Relaxed structures: monolayer Sb2Te3 on Y(0001)

The learned potential PET-MAD placed the sheet on the contact. DFT then relaxed the sheet and the contact's outer planes.

The sheet on a slab of the contact (Sb6Te9Y16), relaxed in r2SCAN+rVV10:
31
Lattice="0 7.3843 0 -6.395 -3.6921 0 0 0 32.4725" pbc="T T F"
Y -5.329 -1.846 6.638
Y -2.132 0 6.638
Y -5.329 1.846 6.638
Y -2.132 3.692 6.638
Y -3.197 -1.846 9.419
Y 0 0 9.419
Y -3.197 1.846 9.419
Y 0 3.692 9.419
Y -5.329 -1.846 12.265
Y -2.132 0 12.265
Y -5.329 1.846 12.265
Y -2.132 3.692 12.265
Y -3.202 -1.847 15.016
Y -6.255 3.712 15.035
Y -3.263 1.915 15.191
Y -0.03 3.673 15.253
Te -1.975 -0.039 17.051
Te -4.197 3.872 17.292
Te -5.972 0.473 18.252
Sb -2.228 1.056 19.784
Sb -5.889 -1.843 19.872
Sb -1.455 5.706 20.587
Te -5.586 2.628 22.183
Te -1.248 2.592 22.191
Te -3.519 -1.058 22.503
Sb -1.3 0.176 24.175
Sb -5.569 0.274 24.405
Sb -3.458 3.97 24.359
Te -5.556 -2.317 25.983
Te -3.432 1.329 26.033
Te -1.35 5.068 26.035

The sheet on a slab of the contact (Sb6Te9Y20), relaxed in r2SCAN+rVV10:
35
Lattice="0 7.3843 0 -6.395 -3.6921 0 0 0 35.3161" pbc="T T F"
Y -3.197 -1.846 6.704
Y 0 0 6.704
Y -3.197 1.846 6.704
Y 0 3.692 6.704
Y -5.329 -1.846 9.471
Y -2.132 0 9.471
Y -5.329 1.846 9.471
Y -2.132 3.692 9.471
Y -3.197 -1.846 12.317
Y 0 0 12.317
Y -3.197 1.846 12.317
Y 0 3.692 12.317
Y -5.329 -1.846 15.147
Y -2.132 0 15.147
Y -5.329 1.846 15.147
Y -2.132 3.692 15.147
Y -6.288 0.025 17.89
Y -3.222 1.836 17.882
Y -3.283 -1.763 18.066
Y -0.038 -0.01 18.137
Te -2.017 3.653 19.911
Te -4.257 0.192 20.16
Te -6.041 -3.21 21.143
Sb -2.324 4.751 22.636
Sb -5.983 1.855 22.756
Sb -1.56 2.023 23.452
Te -5.695 -1.052 25.054
Te -1.352 6.298 25.062
Te -3.624 2.653 25.363
Sb -1.402 3.887 27.035
Sb -3.561 0.295 27.226
Sb -5.68 3.982 27.272
Te -5.661 1.387 28.849
Te -1.454 1.388 28.902
Te -3.542 5.044 28.895
